Relaxed structures from a DFT study of the reaction Cl* + H* → HCl(g) (recombinative desorption) at neighbouring atoms of two dimers in one row (Si-Cl and Si-H) on otherwise H-covered Si(001)-2×1, with one C atom as the first atom's partner in its dimer

They can include metastable forms and reference structures, such as a clean host or a free molecule. Learned potentials proposed many of the starting structures, and made any amorphous part.

A slab (CClH47Si111), relaxed in r2SCAN+rVV10 with the first 64 atoms held:
160
Lattice="15.3748 0 0 0 15.3748 0 0 0 25" pbc="T T F"
H 1.922 0.789 6
H 5.766 0.789 6
H 9.609 0.789 6
H 13.453 0.789 6
H 1.922 3.055 6
H 5.766 3.055 6
H 9.609 3.055 6
H 13.453 3.055 6
H 1.922 4.633 6
H 5.766 4.633 6
H 9.609 4.633 6
H 13.453 4.633 6
H 1.922 6.899 6
H 5.766 6.899 6
H 9.609 6.899 6
H 13.453 6.899 6
H 1.922 8.476 6
H 5.766 8.476 6
H 9.609 8.476 6
H 13.453 8.476 6
H 1.922 10.742 6
H 5.766 10.742 6
H 9.609 10.742 6
H 13.453 10.742 6
H 1.922 12.32 6
H 5.766 12.32 6
H 9.609 12.32 6
H 13.453 12.32 6
H 1.922 14.586 6
H 5.766 14.586 6
H 9.609 14.586 6
H 13.453 14.586 6
Si 1.922 1.922 6.968
Si 5.766 1.922 6.968
Si 9.609 1.922 6.968
Si 13.453 1.922 6.968
Si 1.922 5.766 6.968
Si 5.766 5.766 6.968
Si 9.609 5.766 6.968
Si 13.453 5.766 6.968
Si 1.922 9.609 6.968
Si 5.766 9.609 6.968
Si 9.609 9.609 6.968
Si 13.453 9.609 6.968
Si 1.922 13.453 6.968
Si 5.766 13.453 6.968
Si 9.609 13.453 6.968
Si 13.453 13.453 6.968
Si 0 1.922 8.327
Si 3.844 1.922 8.327
Si 7.687 1.922 8.327
Si 11.531 1.922 8.327
Si 0 5.766 8.327
Si 3.844 5.766 8.327
Si 7.687 5.766 8.327
Si 11.531 5.766 8.327
Si 0 9.609 8.327
Si 3.844 9.609 8.327
Si 7.687 9.609 8.327
Si 11.531 9.609 8.327
Si 0 13.453 8.327
Si 3.844 13.453 8.327
Si 7.687 13.453 8.327
Si 11.531 13.453 8.327
Si 3.881 0 9.688
Si 7.664 0 9.694
Si 11.565 0 9.688
Si 15.34 0 9.688
Si 3.88 3.847 9.691
Si 7.65 3.842 9.682
Si 11.575 3.841 9.678
Si 15.332 3.851 9.696
Si 3.871 7.687 9.683
Si 7.634 7.687 9.663
Si 11.568 7.687 9.673
Si 15.35 7.687 9.674
Si 3.88 11.528 9.691
Si 7.65 11.533 9.682
Si 11.575 11.533 9.678
Si 15.332 11.524 9.696
Si 9.617 3.817 10.93
Si 9.59 7.687 10.905
Si 9.617 11.558 10.93
Si 1.924 0 10.959
Si 9.62 0 10.979
Si 1.92 3.847 10.961
Si 1.92 7.687 10.96
Si 1.92 11.528 10.961
Si 5.773 0 11.135
Si 13.449 0 11.135
Si 5.773 3.852 11.141
Si 5.76 7.687 11.12
Si 13.466 7.687 11.104
Si 5.773 11.522 11.142
Si 13.437 3.867 11.154
Si 13.437 11.508 11.154
Si 9.601 5.754 12.193
Si 9.601 9.62 12.193
Si 1.924 1.923 12.275
Si 9.621 1.929 12.29
Si 1.917 5.768 12.28
Si 1.917 9.606 12.279
Si 9.621 13.446 12.29
Si 1.924 13.452 12.275
Si 5.774 1.926 12.539
Si 13.45 1.931 12.534
Si 5.778 5.788 12.542
Si 5.778 9.586 12.542
Si 5.774 13.449 12.539
Si 13.449 13.444 12.534
Si 13.414 5.816 12.554
Si 13.414 9.559 12.554
Si 7.847 5.777 13.743
Si 11.326 6.001 13.741
Si 11.326 9.374 13.742
Si 7.847 9.598 13.743
Si 0.11 1.924 13.767
Si 3.736 1.924 13.771
Si 7.808 1.935 13.784
Si 11.43 1.984 13.791
Si 0.096 5.776 13.771
Si 3.735 5.771 13.773
Si 0.096 9.598 13.771
Si 3.736 9.603 13.773
Si 7.808 13.44 13.784
Si 11.43 13.391 13.791
Si 0.11 13.451 13.767
Si 3.736 13.451 13.771
C 10.773 7.687 14.578
Si 8.811 7.687 14.778
Si 0.717 0 14.986
Si 3.125 0 14.988
Si 8.419 0 14.991
Si 10.83 0 14.991
Si 0.712 3.849 14.984
Si 3.122 3.847 14.988
Si 8.425 3.872 14.988
Si 10.826 3.99 14.973
Si 0.723 7.687 14.997
Si 3.128 7.687 15
Si 10.826 11.385 14.973
Si 0.712 11.525 14.984
Si 3.122 11.527 14.988
Si 8.425 11.502 14.989
H 11.143 7.687 15.612
H 0.181 0 16.379
H 3.659 0 16.383
H 7.892 0 16.388
H 11.348 0 16.391
H 0.18 3.844 16.379
H 3.652 3.847 16.383
H 7.878 3.904 16.376
H 11.356 3.972 16.369
H 0.183 7.687 16.39
H 3.667 7.688 16.391
H 11.357 11.403 16.369
H 0.18 11.53 16.379
H 3.652 11.528 16.383
H 7.878 11.47 16.376
Cl 8.475 7.687 16.837

A slab (CH46Si111), relaxed in r2SCAN+rVV10 with the first 64 atoms held:
158
Lattice="15.3748 0 0 0 15.3748 0 0 0 25" pbc="T T F"
H 1.922 0.789 6
H 5.766 0.789 6
H 9.609 0.789 6
H 13.453 0.789 6
H 1.922 3.055 6
H 5.766 3.055 6
H 9.609 3.055 6
H 13.453 3.055 6
H 1.922 4.633 6
H 5.766 4.633 6
H 9.609 4.633 6
H 13.453 4.633 6
H 1.922 6.899 6
H 5.766 6.899 6
H 9.609 6.899 6
H 13.453 6.899 6
H 1.922 8.476 6
H 5.766 8.476 6
H 9.609 8.476 6
H 13.453 8.476 6
H 1.922 10.742 6
H 5.766 10.742 6
H 9.609 10.742 6
H 13.453 10.742 6
H 1.922 12.32 6
H 5.766 12.32 6
H 9.609 12.32 6
H 13.453 12.32 6
H 1.922 14.586 6
H 5.766 14.586 6
H 9.609 14.586 6
H 13.453 14.586 6
Si 1.922 1.922 6.968
Si 5.766 1.922 6.968
Si 9.609 1.922 6.968
Si 13.453 1.922 6.968
Si 1.922 5.766 6.968
Si 5.766 5.766 6.968
Si 9.609 5.766 6.968
Si 13.453 5.766 6.968
Si 1.922 9.609 6.968
Si 5.766 9.609 6.968
Si 9.609 9.609 6.968
Si 13.453 9.609 6.968
Si 1.922 13.453 6.968
Si 5.766 13.453 6.968
Si 9.609 13.453 6.968
Si 13.453 13.453 6.968
Si 0 1.922 8.327
Si 3.844 1.922 8.327
Si 7.687 1.922 8.327
Si 11.531 1.922 8.327
Si 0 5.766 8.327
Si 3.844 5.766 8.327
Si 7.687 5.766 8.327
Si 11.531 5.766 8.327
Si 0 9.609 8.327
Si 3.844 9.609 8.327
Si 7.687 9.609 8.327
Si 11.531 9.609 8.327
Si 0 13.453 8.327
Si 3.844 13.453 8.327
Si 7.687 13.453 8.327
Si 11.531 13.453 8.327
Si 3.885 0 9.69
Si 7.664 0 9.695
Si 11.566 0.002 9.685
Si 15.339 0 9.689
Si 3.874 3.846 9.685
Si 7.648 3.841 9.677
Si 11.583 3.841 9.671
Si 15.333 3.851 9.694
Si 3.878 7.692 9.685
Si 7.639 7.689 9.666
Si 11.582 7.688 9.665
Si 15.355 7.688 9.673
Si 3.874 11.529 9.691
Si 7.637 11.531 9.684
Si 11.554 11.524 9.695
Si 15.324 11.525 9.697
Si 9.622 3.791 10.913
Si 9.608 7.685 10.893
Si 1.924 0 10.958
Si 1.919 3.847 10.961
Si 1.925 7.693 10.961
Si 1.913 11.533 10.96
Si 9.585 11.542 10.958
Si 9.622 15.358 10.973
Si 5.766 3.847 11.128
Si 5.769 7.711 11.127
Si 13.473 7.696 11.103
Si 5.762 11.537 11.146
Si 5.776 15.371 11.141
Si 13.448 15.371 11.135
Si 13.44 3.866 11.152
Si 13.429 11.514 11.158
Si 9.627 5.738 12.156
Si 9.594 9.581 12.238
Si 1.924 1.923 12.273
Si 9.622 1.915 12.285
Si 1.918 5.771 12.276
Si 1.916 9.613 12.279
Si 9.604 13.442 12.3
Si 1.923 13.455 12.278
Si 5.774 1.93 12.536
Si 13.45 1.93 12.532
Si 5.756 5.79 12.51
Si 13.426 5.821 12.544
Si 13.433 13.446 12.545
Si 5.783 9.611 12.561
Si 13.418 9.566 12.559
Si 5.796 13.454 12.558
Si 7.83 5.773 13.675
Si 11.338 6.002 13.724
Si 0.11 1.924 13.765
Si 3.736 1.924 13.769
Si 7.809 1.947 13.779
Si 11.43 1.975 13.787
Si 0.1 5.78 13.771
Si 3.733 5.774 13.773
Si 11.344 9.417 13.766
Si 0.098 9.606 13.774
Si 3.732 9.618 13.776
Si 7.827 13.4 13.812
Si 11.409 13.377 13.798
Si 0.103 13.454 13.765
Si 3.741 13.454 13.768
Si 7.801 9.802 13.859
Si 8.82 7.791 14.346
C 10.754 7.701 14.54
Si 0.717 0.001 14.985
Si 3.126 0 14.987
Si 8.403 0.001 14.981
Si 3.123 3.848 14.985
Si 0.713 3.851 14.982
Si 8.442 3.899 14.968
Si 10.84 3.996 14.956
Si 0.726 7.693 14.996
Si 3.131 7.695 14.995
Si 10.745 11.4 15.004
Si 0.71 11.534 14.987
Si 3.119 11.539 14.994
Si 10.815 15.371 14.988
Si 8.328 11.584 15.284
H 11.005 7.677 15.609
H 7.883 3.966 16.35
H 11.415 11.41 16.342
H 0.181 0.005 16.379
H 3.658 0.005 16.381
H 7.887 0.023 16.383
H 11.337 0.008 16.387
H 0.182 3.848 16.378
H 3.653 3.851 16.381
H 11.357 3.989 16.358
H 0.19 7.687 16.391
H 3.67 7.689 16.387
H 0.173 11.535 16.381
H 3.651 11.534 16.388
